Relaxed structures: Fd-3m ZrW2(100) on Pnma TiSi(110)

4 cells of ZrW2(100) on 3 of TiSi(110), with [001] along [1-10]; the film is strained by −1.6% and −2.1% in the plane and +1.8% along its normal. The learned potential PET-MAD placed the film on the substrate, for up to three pairs of terminations. DFT then relaxed up to 6 Å on each side of the interface, with the rest of the substrate held and the rest of the film rigid, and the same atoms of each slab alone.

The interface (48 Si, 48 Ti, 56 W and 28 Zr atoms), relaxed in r2SCAN+rVV10:
180
Lattice="0 7.4433 0 -14.9643 0 0 0 0 40.32" pbc="T T F"
Si -13.129 0.611 7.346
Si -8.141 0.611 7.346
Si -3.152 0.611 7.346
Ti -10.615 0.014 7.964
Ti -5.627 0.014 7.964
Ti -0.639 0.014 7.964
Si -11.831 2.145 8.547
Si -6.843 2.145 8.547
Si -1.855 2.145 8.547
Ti -14.362 2.746 8.464
Ti -9.374 2.746 8.464
Ti -4.386 2.746 8.464
Si -14.331 5.261 8.817
Si -9.343 5.261 8.817
Si -4.355 5.261 8.817
Ti -11.873 4.509 9.476
Ti -6.884 4.509 9.476
Ti -1.896 4.509 9.476
Ti -13.111 7.362 9.874
Ti -8.123 7.362 9.874
Ti -3.135 7.362 9.874
Si -10.696 6.593 10.294
Si -5.708 6.593 10.294
Si -0.72 6.593 10.294
Si -13.149 2.371 10.598
Si -8.161 2.371 10.598
Si -3.172 2.371 10.598
Ti -10.604 1.622 10.972
Ti -5.616 1.622 10.972
Ti -0.628 1.622 10.972
Ti -14.319 4.509 11.413
Ti -9.331 4.509 11.413
Ti -4.343 4.509 11.413
Si -11.732 3.751 11.88
Si -6.744 3.751 11.88
Si -1.756 3.751 11.88
Si -14.239 6.955 12.146
Si -9.251 6.955 12.146
Si -4.263 6.955 12.146
Ti -11.835 6.202 12.567
Ti -6.847 6.202 12.567
Ti -1.859 6.202 12.567
Ti -13.11 1.627 13.018
Ti -8.121 1.627 13.018
Ti -3.133 1.627 13.018
Si -10.698 0.879 13.436
Si -5.71 0.879 13.436
Si -0.722 0.879 13.436
Si -13.192 4.101 13.714
Si -8.204 4.101 13.714
Si -3.216 4.101 13.714
Ti -10.616 3.353 14.132
Ti -5.627 3.353 14.132
Ti -0.639 3.353 14.132
Ti -14.351 6.232 14.602
Ti -9.356 6.216 14.605
Ti -4.393 6.203 14.558
Si -11.825 5.55 14.991
Si -1.807 5.501 14.991
Si -6.776 5.434 15.065
Si -9.252 1.194 15.325
Si -14.218 1.196 15.354
Si -4.223 1.179 15.361
Ti -6.829 0.408 15.794
Ti -1.811 0.502 15.817
Ti -11.809 0.571 15.791
Ti -13.022 3.377 16.048
Ti -8.047 3.28 16.055
Ti -3.087 3.358 16.288
Si -0.587 2.689 16.511
Si -5.625 2.51 16.625
Si -10.542 2.714 16.631
Si -3.276 5.903 16.78
Si -8.264 5.747 16.941
Si -13.293 5.984 16.983
Ti -10.736 5.248 17.155
Ti -0.714 5.258 17.226
Ti -5.729 4.911 17.391
Ti -9.411 0.543 17.88
Ti -4.455 0.335 17.974
Ti -14.459 0.914 18.189
Si -13.994 3.683 18.266
Si -11.914 7.368 18.357
Ti -7.116 1.85 18.498
Ti -8.882 3.746 18.505
Si -1.341 3.232 18.615
Si -6.922 6.886 18.568
Ti -11.886 2.477 18.7
Si -1.75 7.011 18.791
Ti -3.325 4.823 18.937
Si -4.814 2.839 18.956
Si -11.028 4.634 19.48
Ti -13.407 5.67 19.837
Ti -2.627 1.822 20.041
Si -9.6 1.945 20.297
Si -5.763 5.624 20.291
W -14.497 2.816 20.542
W -12.735 0.952 20.647
W -1.359 4.833 20.633
W -10.661 6.786 20.565
W -5.261 1.055 20.663
W -6.953 3.054 20.707
W -3.296 6.635 20.757
W -8.946 4.865 20.921
Zr -7.884 0.131 21.555
Zr -0.468 0.109 21.607
Zr -4.156 3.822 21.735
Zr -11.708 3.739 21.79
W -14.492 4.74 22.538
W -10.754 1.024 22.619
W -1.389 2.872 22.587
W -12.6 6.593 22.591
W -3.286 1.027 22.653
W -8.86 2.917 22.681
W -6.968 4.784 22.674
W -5.137 6.649 22.686
Zr -13.568 1.944 23.572
Zr -6.064 1.97 23.586
Zr -9.811 5.701 23.574
Zr -2.304 5.679 23.591
W -12.626 4.752 24.543
W -14.489 6.604 24.537
W -8.861 1.031 24.555
W -1.373 1.026 24.554
W -10.749 2.88 24.581
W -3.247 2.893 24.568
W -5.122 4.755 24.592
W -7.007 6.628 24.581
Zr -11.688 0.093 25.521
Zr -4.189 0.106 25.543
Zr -7.94 3.824 25.535
Zr -0.447 3.82 25.513
W -14.483 1.031 26.508
W -7 1.031 26.508
W -12.612 2.893 26.507
W -5.13 2.893 26.507
W -10.742 4.753 26.508
W -3.259 4.753 26.508
W -8.871 6.614 26.507
W -1.389 6.614 26.507
Zr -9.805 1.962 27.476
Zr -2.323 1.962 27.476
Zr -13.546 5.683 27.476
Zr -6.064 5.683 27.476
W -12.616 1.036 28.444
W -5.134 1.036 28.444
W -14.48 2.89 28.444
W -6.998 2.89 28.444
W -8.875 4.757 28.444
W -1.393 4.757 28.444
W -10.739 6.611 28.444
W -3.257 6.611 28.444
Zr -7.936 0.102 29.407
Zr -0.454 0.102 29.407
Zr -11.677 3.823 29.407
Zr -4.195 3.823 29.407
W -10.743 1.032 30.378
W -3.261 1.032 30.378
W -8.872 2.893 30.376
W -1.39 2.893 30.376
W -14.484 4.754 30.378
W -7.002 4.754 30.378
W -12.613 6.614 30.376
W -5.131 6.614 30.376
Zr -13.549 1.961 31.328
Zr -6.066 1.961 31.328
Zr -9.807 5.683 31.328
Zr -2.325 5.683 31.328
W -8.872 1.026 32.286
W -1.39 1.026 32.286
W -10.755 2.899 32.289
W -3.273 2.899 32.289
W -12.613 4.747 32.286
W -5.131 4.747 32.286
W -14.496 6.62 32.289
W -7.014 6.62 32.289
Zr -11.683 0.102 33.043
Zr -4.2 0.102 33.043
Zr -7.942 3.824 33.043
Zr -0.46 3.824 33.043

The strained slab of Fd-3m ZrW2(100) alone (56 W and 28 Zr atoms), relaxed in r2SCAN+rVV10:
84
Lattice="0 7.4433 0 -14.9643 0 0 0 0 25.6" pbc="T T F"
W -12.672 0.917 6.69
W -5.19 0.917 6.69
W -14.47 2.597 6.69
W -6.988 2.597 6.69
W -8.931 4.639 6.69
W -1.449 4.639 6.69
W -10.729 6.319 6.69
W -3.247 6.319 6.69
Zr -11.701 3.618 7.512
Zr -4.218 3.618 7.512
Zr -7.96 7.34 7.512
Zr -0.477 7.34 7.512
W -10.76 0.832 8.456
W -3.278 0.832 8.456
W -8.9 2.683 8.456
W -1.418 2.683 8.456
W -14.501 4.554 8.456
W -7.019 4.554 8.456
W -12.641 6.405 8.456
W -5.159 6.405 8.456
Zr -13.571 1.758 9.452
Zr -6.089 1.758 9.452
Zr -9.83 5.479 9.452
Zr -2.348 5.479 9.452
W -8.895 0.824 10.404
W -1.413 0.824 10.404
W -10.765 2.692 10.404
W -3.283 2.692 10.404
W -12.636 4.545 10.404
W -5.154 4.545 10.404
W -14.506 6.413 10.404
W -7.024 6.413 10.404
Zr -7.96 3.619 11.377
Zr -0.477 3.619 11.377
Zr -11.701 7.34 11.377
Zr -4.218 7.34 11.377
W -14.507 0.827 12.353
W -7.025 0.827 12.353
W -12.637 2.688 12.352
W -5.154 2.688 12.352
W -10.766 4.548 12.353
W -3.284 4.548 12.353
W -8.896 6.41 12.352
W -1.413 6.41 12.352
Zr -9.83 1.758 13.321
Zr -2.348 1.758 13.321
Zr -13.571 5.479 13.321
Zr -6.089 5.479 13.321
W -12.64 0.832 14.289
W -5.158 0.832 14.289
W -14.504 2.686 14.289
W -7.022 2.686 14.289
W -8.899 4.553 14.289
W -1.417 4.553 14.289
W -10.763 6.407 14.289
W -3.281 6.407 14.289
Zr -11.701 3.619 15.252
Zr -4.219 3.619 15.252
Zr -7.96 7.341 15.252
Zr -0.478 7.341 15.252
W -10.768 0.828 16.223
W -3.285 0.828 16.223
W -8.896 2.688 16.221
W -1.414 2.688 16.221
W -14.509 4.55 16.223
W -7.027 4.55 16.223
W -12.637 6.41 16.221
W -5.155 6.41 16.221
Zr -13.573 1.757 17.173
Zr -6.091 1.757 17.173
Zr -9.832 5.479 17.173
Zr -2.35 5.479 17.173
W -8.896 0.822 18.131
W -1.414 0.822 18.131
W -10.779 2.695 18.134
W -3.297 2.695 18.134
W -12.637 4.543 18.131
W -5.155 4.543 18.131
W -14.52 6.416 18.134
W -7.038 6.416 18.134
Zr -7.966 3.619 18.888
Zr -0.484 3.619 18.888
Zr -11.707 7.341 18.888
Zr -4.225 7.341 18.888

The interface (48 Si, 48 Ti, 56 W and 28 Zr atoms), relaxed in r2SCAN+rVV10:
180
Lattice="0 7.4433 0 -14.9643 0 0 0 0 40.32" pbc="T T F"
Si -13.129 0.611 7.418
Si -8.141 0.611 7.418
Si -3.152 0.611 7.418
Ti -10.615 0.014 8.035
Ti -5.627 0.014 8.035
Ti -0.639 0.014 8.035
Ti -14.362 2.746 8.536
Ti -9.374 2.746 8.536
Ti -4.386 2.746 8.536
Si -11.831 2.145 8.619
Si -6.843 2.145 8.619
Si -1.855 2.145 8.619
Si -14.331 5.261 8.889
Si -9.343 5.261 8.889
Si -4.355 5.261 8.889
Ti -11.873 4.509 9.547
Ti -6.884 4.509 9.547
Ti -1.896 4.509 9.547
Ti -13.111 7.362 9.946
Ti -8.123 7.362 9.946
Ti -3.135 7.362 9.946
Si -10.696 6.593 10.365
Si -5.708 6.593 10.365
Si -0.72 6.593 10.365
Si -13.149 2.371 10.67
Si -8.161 2.371 10.67
Si -3.172 2.371 10.67
Ti -10.604 1.622 11.044
Ti -5.616 1.622 11.044
Ti -0.628 1.622 11.044
Ti -14.319 4.509 11.485
Ti -9.331 4.509 11.485
Ti -4.343 4.509 11.485
Si -11.732 3.751 11.951
Si -6.744 3.751 11.951
Si -1.756 3.751 11.951
Si -14.239 6.955 12.218
Si -9.251 6.955 12.218
Si -4.263 6.955 12.218
Ti -11.835 6.202 12.638
Ti -6.847 6.202 12.638
Ti -1.859 6.202 12.638
Ti -13.11 1.627 13.09
Ti -8.121 1.627 13.09
Ti -3.133 1.627 13.09
Si -10.698 0.879 13.507
Si -5.71 0.879 13.507
Si -0.722 0.879 13.507
Si -13.192 4.101 13.786
Si -8.204 4.101 13.786
Si -3.216 4.101 13.786
Ti -10.616 3.353 14.203
Ti -5.627 3.353 14.203
Ti -0.639 3.353 14.203
Ti -9.321 6.262 14.645
Ti -14.329 6.243 14.657
Ti -4.366 6.212 14.668
Si -1.802 5.492 15.027
Si -6.746 5.448 15.131
Si -11.739 5.526 15.088
Si -9.254 1.307 15.337
Si -4.268 1.206 15.412
Si -14.234 1.262 15.413
Ti -1.844 0.492 15.797
Ti -11.789 0.584 15.804
Ti -6.844 0.468 15.851
Ti -13.064 3.447 16.208
Ti -8.067 3.372 16.229
Ti -3.142 3.334 16.325
Si -5.665 2.55 16.739
Si -0.717 2.626 16.697
Si -10.579 2.765 16.683
Si -3.203 5.79 16.91
Si -8.228 5.871 16.896
Si -13.152 6.013 16.93
Ti -0.589 5.142 17.12
Ti -10.657 5.256 17.384
Ti -5.633 4.967 17.485
Ti -9.314 0.643 17.718
Ti -4.41 0.315 17.905
Ti -14.289 0.658 18.035
Si -1.804 7.205 18.247
Si -14.202 3.264 18.424
Si -11.753 7.403 18.408
Si -6.973 6.91 18.67
Ti -6.951 1.919 18.839
Ti -11.758 2.396 18.832
Si -4.371 2.66 18.87
Ti -8.39 4.666 19.027
Ti -1.71 2.382 19.086
Ti -3.135 4.8 19.285
Ti -13.101 5.535 19.396
Si -0.643 5.161 19.561
Si -9.166 2.304 19.924
Si -10.872 4.534 19.944
Si -5.025 6.183 19.964
Zr -10.007 7.157 20.551
Zr -6.16 3.729 20.689
Zr -2.501 7.268 20.789
Zr -13.825 3.298 20.959
W -12.784 0.567 21.291
W -5.364 0.86 21.285
W -3.402 2.622 21.395
W -7.202 6.389 21.392
W -10.974 2.503 21.606
W -9.014 4.397 21.612
W -14.586 6.264 21.589
W -1.657 4.364 21.651
Zr -8.088 1.638 22.506
Zr -11.877 5.314 22.535
Zr -4.353 5.404 22.541
Zr -0.677 1.598 22.608
W -3.486 0.725 23.44
W -5.299 2.585 23.409
W -10.946 0.648 23.45
W -12.797 2.49 23.518
W -14.689 4.399 23.541
W -7.156 4.461 23.476
W -9.027 6.31 23.459
W -1.57 6.303 23.509
Zr -9.982 3.478 24.433
Zr -13.724 7.196 24.441
Zr -6.244 7.244 24.392
Zr -2.535 3.481 24.451
W -9.05 0.7 25.404
W -1.59 0.702 25.425
W -14.666 2.545 25.436
W -7.174 2.562 25.399
W -12.79 4.413 25.434
W -5.319 4.434 25.407
W -10.92 6.276 25.406
W -3.457 6.296 25.413
Zr -11.862 1.631 26.385
Zr -4.38 1.631 26.385
Zr -8.121 5.352 26.385
Zr -0.639 5.352 26.385
W -14.667 0.7 27.353
W -7.185 0.7 27.353
W -9.056 2.56 27.354
W -1.573 2.56 27.354
W -10.926 4.421 27.353
W -3.444 4.421 27.353
W -12.797 6.281 27.354
W -5.314 6.281 27.354
Zr -13.732 3.488 28.332
Zr -6.25 3.488 28.332
Zr -9.991 7.21 28.332
Zr -2.509 7.21 28.332
W -12.798 0.698 29.295
W -5.316 0.698 29.295
W -10.923 2.561 29.296
W -3.441 2.561 29.296
W -9.057 4.419 29.295
W -1.575 4.419 29.295
W -14.664 6.283 29.296
W -7.182 6.283 29.296
Zr -8.118 1.629 30.257
Zr -0.636 1.629 30.257
Zr -11.859 5.351 30.257
Zr -4.377 5.351 30.257
W -10.923 0.7 31.226
W -3.441 0.7 31.226
W -12.788 2.554 31.228
W -5.306 2.554 31.228
W -14.664 4.421 31.226
W -7.182 4.421 31.226
W -9.047 6.276 31.228
W -1.565 6.276 31.228
Zr -9.989 3.493 32.154
Zr -2.507 3.493 32.154
Zr -13.73 7.215 32.154
Zr -6.248 7.215 32.154
W -8.993 0.754 32.991
W -1.511 0.754 32.991
W -14.726 2.513 32.993
W -7.244 2.513 32.993
W -12.735 4.476 32.991
W -5.252 4.476 32.991
W -10.985 6.235 32.993
W -3.503 6.235 32.993

The strained slab of Fd-3m ZrW2(100) alone (56 W and 28 Zr atoms), relaxed in r2SCAN+rVV10:
84
Lattice="0 7.4433 0 -14.9643 0 0 0 0 25.6" pbc="T T F"
Zr -13.727 3.513 6.694
Zr -6.245 3.513 6.694
Zr -9.986 7.234 6.695
Zr -2.504 7.234 6.695
W -12.794 0.693 7.436
W -5.312 0.693 7.436
W -10.92 2.612 7.437
W -3.438 2.612 7.437
W -9.053 4.414 7.436
W -1.571 4.414 7.436
W -14.661 6.334 7.437
W -7.179 6.334 7.437
Zr -8.116 1.652 8.433
Zr -0.634 1.652 8.433
Zr -11.857 5.374 8.433
Zr -4.375 5.374 8.433
W -10.927 0.722 9.371
W -3.445 0.722 9.371
W -12.787 2.582 9.37
W -5.305 2.582 9.37
W -14.668 4.443 9.37
W -7.186 4.443 9.371
W -9.046 6.304 9.37
W -1.563 6.304 9.37
Zr -9.987 3.513 10.319
Zr -2.505 3.513 10.319
Zr -13.728 7.234 10.319
Zr -6.245 7.234 10.319
W -9.055 0.723 11.31
W -1.573 0.723 11.31
W -14.659 2.58 11.31
W -7.177 2.581 11.31
W -12.796 4.445 11.31
W -5.314 4.445 11.31
W -10.918 6.302 11.31
W -3.436 6.302 11.31
Zr -11.857 1.652 12.28
Zr -4.375 1.652 12.28
Zr -8.116 5.374 12.28
Zr -0.634 5.374 12.28
W -14.662 0.721 13.248
W -7.18 0.721 13.248
W -9.051 2.581 13.248
W -1.569 2.581 13.248
W -10.921 4.443 13.248
W -3.439 4.443 13.248
W -12.792 6.303 13.248
W -5.31 6.303 13.248
Zr -13.728 3.51 14.226
Zr -6.246 3.51 14.226
Zr -9.987 7.232 14.226
Zr -2.505 7.232 14.226
W -12.793 0.719 15.189
W -5.311 0.719 15.189
W -10.918 2.583 15.191
W -3.436 2.583 15.191
W -9.052 4.441 15.189
W -1.57 4.441 15.189
W -14.659 6.305 15.191
W -7.177 6.305 15.191
Zr -8.113 1.651 16.151
Zr -0.631 1.651 16.151
Zr -11.854 5.373 16.151
Zr -4.372 5.373 16.151
W -10.918 0.721 17.12
W -3.436 0.721 17.12
W -12.784 2.576 17.122
W -5.302 2.576 17.122
W -14.659 4.443 17.12
W -7.177 4.443 17.12
W -9.043 6.298 17.122
W -1.56 6.298 17.122
Zr -9.984 3.515 18.048
Zr -2.502 3.515 18.048
Zr -13.726 7.237 18.048
Zr -6.243 7.237 18.048
W -8.989 0.776 18.886
W -1.507 0.776 18.886
W -14.721 2.535 18.887
W -7.239 2.535 18.887
W -12.73 4.498 18.886
W -5.248 4.498 18.886
W -10.98 6.257 18.887
W -3.498 6.257 18.887

The interface (48 Si, 48 Ti, 56 W and 28 Zr atoms), relaxed in r2SCAN+rVV10:
180
Lattice="0 7.4433 0 -14.9643 0 0 0 0 38.4" pbc="T T F"
Ti -13.018 5.649 6.501
Ti -8.03 5.649 6.501
Ti -3.042 5.649 6.501
Si -10.524 4.837 6.573
Si -5.536 4.837 6.573
Si -0.548 4.837 6.573
Si -13.182 0.673 6.797
Si -8.194 0.673 6.797
Si -3.206 0.673 6.797
Ti -10.599 7.326 7.451
Ti -5.611 7.326 7.451
Ti -0.623 7.326 7.451
Ti -14.327 2.788 7.878
Ti -9.339 2.788 7.878
Ti -4.351 2.788 7.878
Si -11.782 2.088 8.048
Si -6.794 2.088 8.048
Si -1.806 2.088 8.048
Si -14.282 5.229 8.561
Si -9.294 5.229 8.561
Si -4.306 5.229 8.561
Ti -11.848 4.489 8.935
Ti -6.86 4.489 8.935
Ti -1.872 4.489 8.935
Ti -13.114 7.371 9.38
Ti -8.126 7.371 9.38
Ti -3.138 7.371 9.38
Si -10.722 6.614 9.842
Si -5.734 6.614 9.842
Si -0.746 6.614 9.842
Si -13.161 2.362 10.076
Si -8.173 2.362 10.076
Si -3.185 2.362 10.076
Ti -10.61 1.622 10.481
Ti -5.622 1.622 10.481
Ti -0.634 1.622 10.481
Ti -14.329 4.475 10.987
Ti -9.341 4.475 10.987
Ti -4.353 4.475 10.987
Si -11.75 3.738 11.384
Si -6.762 3.738 11.384
Si -1.774 3.738 11.384
Si -14.242 6.939 11.654
Si -9.254 6.939 11.654
Si -4.266 6.939 11.654
Ti -11.831 6.191 12.071
Ti -6.843 6.191 12.071
Ti -1.855 6.191 12.071
Ti -13.11 1.627 12.541
Ti -8.121 1.627 12.541
Ti -3.133 1.627 12.541
Si -5.697 0.892 12.924
Si -10.68 0.855 12.986
Si -0.718 0.874 12.97
Si -13.2 4.092 13.244
Si -8.186 4.12 13.232
Si -3.206 4.144 13.171
Ti -10.61 3.33 13.635
Ti -5.606 3.369 13.612
Ti -0.653 3.346 13.69
Ti -9.357 6.191 14.135
Ti -4.385 6.215 14.109
Ti -14.358 6.204 14.172
Si -11.8 5.432 14.594
Si -6.828 5.495 14.639
Si -1.813 5.475 14.601
Si -14.246 1.217 14.825
Si -4.282 1.212 14.817
Si -9.193 1.155 14.858
Ti -6.813 0.557 15.165
Ti -11.815 0.409 15.318
Ti -1.883 0.477 15.279
Ti -3.109 3.331 15.436
Ti -8.115 3.436 15.606
Ti -13.085 3.292 15.653
Si -5.635 2.691 16.043
Si -10.55 2.561 16.059
Si -0.718 2.601 16.199
Si -3.349 5.87 16.47
Si -13.294 5.687 16.569
Ti -10.755 4.886 16.857
Ti -5.683 5.012 16.951
Ti -0.857 5.04 17.078
Ti -14.49 0.464 17.229
Ti -9.513 0.242 17.368
Ti -4.421 0.827 17.391
Si -6.843 7.234 17.558
Si -3.446 3.781 17.726
Si -8.246 5.048 17.766
Ti -11.938 1.783 17.867
Ti -7.285 2.372 17.909
Si -2.089 7.303 17.861
Si -14.138 3.206 18.029
Si -11.965 6.743 18.269
Ti -1.605 2.28 18.742
Si -9.555 2.484 19.205
W -10.129 5.344 19.533
W -2.567 5.186 19.609
W -6.069 1.131 19.687
W -13.724 1.407 19.733
W -4.638 3.188 19.714
W -12.007 3.477 19.666
W -0.608 6.938 19.706
W -8.22 7.027 19.659
Zr -7.359 4.165 20.497
Zr -11.002 0.547 20.637
Zr -3.441 0.472 20.566
Zr -14.805 4.21 20.583
W -8.197 1.453 21.545
W -2.602 3.276 21.513
W -4.476 5.123 21.508
W -0.711 1.426 21.561
W -10.109 3.341 21.6
W -11.953 5.181 21.567
W -6.377 6.934 21.618
W -13.803 7.001 21.636
Zr -5.389 2.324 22.533
Zr -9.162 6.082 22.519
Zr -1.657 6.063 22.514
Zr -12.885 2.379 22.55
W -10.073 1.424 23.512
W -2.604 1.418 23.491
W -8.201 3.279 23.488
W -0.73 3.279 23.494
W -13.823 5.138 23.525
W -6.338 5.121 23.492
W -11.944 7.013 23.527
W -4.454 6.979 23.494
Zr -14.763 0.494 24.478
Zr -7.268 0.48 24.473
Zr -11.011 4.216 24.479
Zr -3.532 4.202 24.457
W -11.947 1.415 25.448
W -4.465 1.415 25.448
W -13.817 3.277 25.447
W -6.335 3.277 25.447
W -8.206 5.137 25.448
W -0.723 5.137 25.448
W -10.076 6.999 25.447
W -2.594 6.999 25.447
Zr -9.142 2.346 26.416
Zr -1.659 2.346 26.416
Zr -12.883 6.068 26.416
Zr -5.401 6.068 26.416
W -13.813 1.42 27.384
W -6.331 1.42 27.384
W -11.949 3.274 27.384
W -4.467 3.274 27.384
W -10.072 5.142 27.384
W -2.59 5.142 27.384
W -8.208 6.996 27.384
W -0.726 6.996 27.384
Zr -11.011 0.486 28.348
Zr -3.529 0.486 28.348
Zr -14.752 4.208 28.348
Zr -7.27 4.208 28.348
W -8.204 1.417 29.318
W -0.722 1.417 29.318
W -10.075 3.277 29.316
W -2.593 3.277 29.316
W -11.945 5.138 29.318
W -4.463 5.138 29.318
W -13.816 6.999 29.316
W -6.334 6.999 29.316
Zr -12.881 2.346 30.268
Zr -5.399 2.346 30.268
Zr -9.14 6.067 30.268
Zr -1.657 6.067 30.268
W -10.075 1.41 31.226
W -2.593 1.41 31.226
W -8.192 3.283 31.23
W -0.71 3.283 31.23
W -13.816 5.132 31.226
W -6.334 5.132 31.226
W -11.933 7.005 31.23
W -4.451 7.005 31.23
Zr -14.746 0.486 31.983
Zr -7.264 0.486 31.983
Zr -11.005 4.208 31.983
Zr -3.523 4.208 31.983
